Relaxed structures: Pm-3m TiRu(111) on P-3m1 BaMg2Bi2(0001)

4 cells of TiRu(111) on 3 of BaMg2Bi2(0001), with [1-10] along [1-100]; the film is strained by −2.9% and −2.9% in the plane and +3.0% along its normal. The learned potential PET-MAD placed the film on the substrate, for up to three pairs of terminations. DFT then relaxed up to 6 Å on each side of the interface, with the rest of the substrate held and the rest of the film rigid, and the same atoms of each slab alone.

The interface (9 Ba, 18 Bi, 18 Mg, 28 Ru and 28 Ti atoms), relaxed in r2SCAN+rVV10:
101
Lattice="0 8.4186 0 -7.2907 -4.2093 0 0 0 50.4" pbc="T T F"
Mg -4.864 -2.804 7.538
Mg -2.433 1.406 7.538
Mg -0.003 5.615 7.538
Bi -2.431 -1.402 8.09
Bi -4.861 2.807 8.09
Bi -0.001 2.807 8.09
Ba -7.288 -4.205 10.391
Ba -4.858 0.004 10.391
Ba -2.428 4.213 10.391
Bi -4.861 -2.806 12.594
Bi -2.43 1.403 12.594
Bi 0 5.612 12.594
Mg -2.43 -1.403 13.525
Mg -4.861 2.806 13.525
Mg 0 2.806 13.525
Mg -4.861 -2.806 15.54
Mg -2.43 1.403 15.54
Mg 0 5.612 15.54
Bi -2.43 -1.403 16.472
Bi -4.861 2.806 16.472
Bi 0 2.806 16.472
Ba -4.861 0 18.657
Ba 0 0 18.657
Ba -2.43 4.209 18.657
Bi -4.861 -2.806 20.842
Bi -2.43 1.403 20.842
Bi 0 5.612 20.842
Mg -2.43 -1.403 21.773
Mg -4.861 2.806 21.773
Mg 0 2.806 21.773
Mg -4.861 -2.806 23.788
Mg -2.43 1.403 23.788
Mg 0 5.612 23.788
Bi -2.43 -1.403 24.72
Bi -4.861 2.806 24.72
Bi 0 2.806 24.72
Ba -4.65 0.033 26.914
Ba -0.135 0.168 26.919
Ba -2.511 4.014 26.913
Bi -0.002 5.612 28.487
Bi -4.856 -2.804 29.093
Bi -2.433 1.399 29.742
Mg -6.207 -0.636 30.235
Mg -6.072 3.369 30.228
Mg -2.307 5.67 30.241
Ru -3.658 -0.665 31.318
Ru -0.031 1.374 31.323
Ru -3.61 3.494 31.325
Ru -7.284 1.407 31.371
Ti -1.235 -0.661 32.015
Ti -4.816 1.403 32.021
Ti -1.243 3.469 32.004
Ti -4.866 5.604 32.136
Ru -6.075 -0.71 33.093
Ru -2.432 1.401 33.065
Ru -6.063 3.516 33.091
Ru -2.441 5.628 33.092
Ti -3.649 -0.698 33.896
Ti -7.29 1.409 33.911
Ti -0.005 1.405 33.9
Ti -3.639 3.511 33.901
Ru -1.215 3.511 34.847
Ru -4.86 -2.802 34.865
Ru -1.217 -0.693 34.852
Ru -4.854 1.408 34.853
Ti -6.074 -0.693 35.734
Ti -2.427 1.411 35.725
Ti -6.073 3.516 35.73
Ti -2.427 5.622 35.734
Ru -7.286 -2.795 36.655
Ru -3.641 -0.69 36.655
Ru -7.286 1.414 36.655
Ru -3.641 3.519 36.655
Ti -4.856 -2.795 37.566
Ti -1.211 -0.69 37.566
Ti -4.856 1.415 37.566
Ti -1.211 3.519 37.566
Ru -6.07 -0.69 38.463
Ru -2.424 1.414 38.463
Ru -6.07 3.519 38.463
Ru -2.424 5.624 38.463
Ti -7.286 -2.794 39.396
Ti -3.64 -0.69 39.396
Ti -7.286 1.415 39.396
Ti -3.64 3.52 39.396
Ru -4.854 -2.795 40.272
Ru -1.209 -0.69 40.272
Ru -4.854 1.415 40.272
Ru -1.209 3.519 40.272
Ti -6.07 -0.689 41.268
Ti -2.425 1.415 41.268
Ti -6.07 3.52 41.268
Ti -2.425 5.625 41.268
Ru -7.284 -2.795 42.009
Ru -3.639 -0.69 42.009
Ru -7.284 1.415 42.009
Ru -3.639 3.519 42.009
Ti -4.855 -2.792 42.912
Ti -1.21 -0.688 42.912
Ti -4.855 1.417 42.912
Ti -1.21 3.521 42.912

The strained slab of Pm-3m TiRu(111) alone (28 Ru and 28 Ti atoms), relaxed in r2SCAN+rVV10:
56
Lattice="0 8.4186 0 -7.2907 -4.2093 0 0 0 25.6" pbc="T T F"
Ru -3.658 -0.718 7.064
Ru -0.013 1.386 7.064
Ru -3.658 3.491 7.064
Ru -0.013 5.596 7.064
Ti -4.865 -2.809 7.754
Ti -1.22 -0.704 7.754
Ti -4.865 1.4 7.754
Ti -1.22 3.505 7.754
Ru -6.084 -0.711 8.68
Ru -2.439 1.394 8.68
Ru -6.084 3.498 8.68
Ru -2.439 5.603 8.68
Ti -3.653 -0.71 9.515
Ti -0.008 1.395 9.515
Ti -3.653 3.5 9.515
Ti -0.008 5.604 9.515
Ru -4.865 -2.809 10.463
Ru -1.22 -0.705 10.463
Ru -4.865 1.4 10.463
Ru -1.22 3.505 10.463
Ti -6.081 -0.706 11.359
Ti -2.436 1.399 11.359
Ti -6.081 3.504 11.359
Ti -2.436 5.608 11.359
Ru -3.647 -0.698 12.271
Ru -0.002 1.406 12.271
Ru -3.647 3.511 12.271
Ru -0.002 5.615 12.271
Ti -4.862 -2.803 13.181
Ti -1.217 -0.699 13.181
Ti -4.862 1.406 13.181
Ti -1.217 3.511 13.181
Ru -6.076 -0.699 14.079
Ru -2.43 1.406 14.079
Ru -6.076 3.511 14.079
Ru -2.43 5.615 14.079
Ti -3.646 -0.698 15.011
Ti -0.001 1.407 15.011
Ti -3.646 3.511 15.011
Ti -0.001 5.616 15.011
Ru -4.861 -2.803 15.887
Ru -1.215 -0.699 15.887
Ru -4.861 1.406 15.887
Ru -1.215 3.511 15.887
Ti -6.076 -0.698 16.884
Ti -2.431 1.407 16.884
Ti -6.076 3.512 16.884
Ti -2.431 5.616 16.884
Ru -7.29 -2.803 17.625
Ru -3.645 -0.698 17.625
Ru -7.29 1.406 17.625
Ru -3.645 3.511 17.625
Ti -4.861 -2.801 18.528
Ti -1.216 -0.696 18.528
Ti -4.861 1.408 18.528
Ti -1.216 3.513 18.528

The interface (9 Ba, 18 Bi, 18 Mg, 28 Ru and 28 Ti atoms), relaxed in r2SCAN+rVV10:
101
Lattice="0 8.4186 0 -7.2907 -4.2093 0 0 0 50.4" pbc="T T F"
Mg -4.864 -2.804 7.069
Mg -2.433 1.406 7.069
Mg -0.003 5.615 7.069
Bi -2.431 -1.402 7.621
Bi -4.861 2.807 7.621
Bi -0.001 2.807 7.621
Ba -7.288 -4.205 9.922
Ba -4.858 0.004 9.922
Ba -2.428 4.213 9.922
Bi -4.861 -2.806 12.125
Bi -2.43 1.403 12.125
Bi 0 5.612 12.125
Mg -2.43 -1.403 13.056
Mg -4.861 2.806 13.056
Mg 0 2.806 13.056
Mg -4.861 -2.806 15.071
Mg -2.43 1.403 15.071
Mg 0 5.612 15.071
Bi -2.43 -1.403 16.003
Bi -4.861 2.806 16.003
Bi 0 2.806 16.003
Ba -4.861 0 18.188
Ba 0 0 18.188
Ba -2.43 4.209 18.188
Bi -4.861 -2.806 20.373
Bi -2.43 1.403 20.373
Bi 0 5.612 20.373
Mg -2.43 -1.403 21.305
Mg -4.861 2.806 21.305
Mg 0 2.806 21.305
Mg -4.861 -2.806 23.319
Mg -2.43 1.403 23.319
Mg 0 5.612 23.319
Bi -2.43 -1.403 24.251
Bi -4.861 2.806 24.251
Bi 0 2.806 24.251
Ba -0.085 -0.005 26.421
Ba -4.774 0.065 26.488
Ba -2.392 4.095 26.472
Bi -4.864 5.581 28.371
Bi -7.265 1.346 28.46
Bi -2.321 1.356 29.621
Mg -6.642 -1.145 29.777
Mg -2.48 6.032 29.815
Mg -6.123 3.534 29.866
Ti -4.925 -2.775 31.619
Ti -5.014 1.302 31.556
Ti -1.444 3.604 31.64
Ti -1.271 -0.565 31.698
Ru -6.217 -0.677 32.496
Ru -2.572 1.449 32.525
Ru -6.182 3.532 32.518
Ru -2.549 5.676 32.522
Ti -3.8 3.529 33.342
Ti -0.117 5.65 33.318
Ti -3.767 -0.668 33.35
Ti -0.104 1.474 33.352
Ru -4.978 -2.769 34.291
Ru -1.33 -0.642 34.302
Ru -4.985 1.423 34.282
Ru -1.356 3.552 34.289
Ti -6.198 -0.65 35.204
Ti -2.555 1.449 35.219
Ti -6.199 3.547 35.208
Ti -2.547 5.654 35.205
Ru -3.767 -0.66 36.119
Ru -0.121 1.452 36.116
Ru -3.771 3.548 36.117
Ru -0.122 5.655 36.112
Ti -4.981 -2.76 37.014
Ti -1.335 -0.655 37.014
Ti -4.981 1.45 37.014
Ti -1.335 3.554 37.014
Ru -6.196 -0.655 37.925
Ru -2.55 1.45 37.925
Ru -6.196 3.554 37.925
Ru -2.55 5.659 37.925
Ti -3.767 -0.655 38.838
Ti -0.122 1.45 38.838
Ti -3.767 3.555 38.838
Ti -0.122 5.659 38.838
Ru -4.98 -2.76 39.726
Ru -1.334 -0.655 39.726
Ru -4.98 1.449 39.726
Ru -1.334 3.554 39.726
Ti -6.197 -0.656 40.702
Ti -2.552 1.449 40.702
Ti -6.197 3.553 40.702
Ti -2.552 5.658 40.702
Ru -3.765 -0.654 41.436
Ru -0.119 1.451 41.436
Ru -3.765 3.555 41.436
Ru -0.119 5.66 41.436
Ti -4.98 -2.762 42.537
Ti -1.335 -0.658 42.537
Ti -4.98 1.447 42.537
Ti -1.335 3.552 42.537
Ru -6.199 -0.65 43.298
Ru -2.553 1.455 43.298
Ru -6.199 3.56 43.298
Ru -2.553 5.664 43.298

The strained slab of Pm-3m TiRu(111) alone (28 Ru and 28 Ti atoms), relaxed in r2SCAN+rVV10:
56
Lattice="0 8.4186 0 -7.2907 -4.2093 0 0 0 25.6" pbc="T T F"
Ti -4.994 -2.81 6.996
Ti -1.348 -0.705 6.996
Ti -4.994 1.399 6.996
Ti -1.348 3.504 6.996
Ru -6.206 -0.701 7.88
Ru -2.561 1.404 7.88
Ru -6.206 3.508 7.88
Ru -2.561 5.613 7.88
Ti -3.773 -0.695 8.634
Ti -0.127 1.41 8.634
Ti -3.773 3.514 8.634
Ti -0.127 5.619 8.634
Ru -4.987 -2.798 9.613
Ru -1.342 -0.693 9.613
Ru -4.987 1.411 9.613
Ru -1.342 3.516 9.613
Ti -6.199 -0.687 10.513
Ti -2.553 1.418 10.513
Ti -6.199 3.523 10.513
Ti -2.553 5.627 10.513
Ru -3.768 -0.686 11.437
Ru -0.122 1.419 11.437
Ru -3.768 3.524 11.437
Ru -0.122 5.628 11.437
Ti -4.982 -2.788 12.331
Ti -1.336 -0.683 12.331
Ti -4.982 1.422 12.331
Ti -1.336 3.526 12.331
Ru -6.197 -0.683 13.242
Ru -2.551 1.422 13.242
Ru -6.197 3.526 13.242
Ru -2.551 5.631 13.242
Ti -3.768 -0.683 14.154
Ti -0.123 1.422 14.154
Ti -3.768 3.527 14.154
Ti -0.123 5.631 14.154
Ru -4.981 -2.788 15.043
Ru -1.335 -0.683 15.043
Ru -4.981 1.422 15.043
Ru -1.335 3.526 15.043
Ti -6.198 -0.684 16.018
Ti -2.553 1.421 16.018
Ti -6.198 3.525 16.018
Ti -2.553 5.63 16.018
Ru -3.766 -0.682 16.752
Ru -0.12 1.423 16.752
Ru -3.766 3.527 16.752
Ru -0.12 5.632 16.752
Ti -4.981 -2.79 17.853
Ti -1.335 -0.686 17.853
Ti -4.981 1.419 17.853
Ti -1.335 3.524 17.853
Ru -6.199 -0.678 18.614
Ru -2.554 1.427 18.614
Ru -6.199 3.532 18.614
Ru -2.554 5.636 18.614
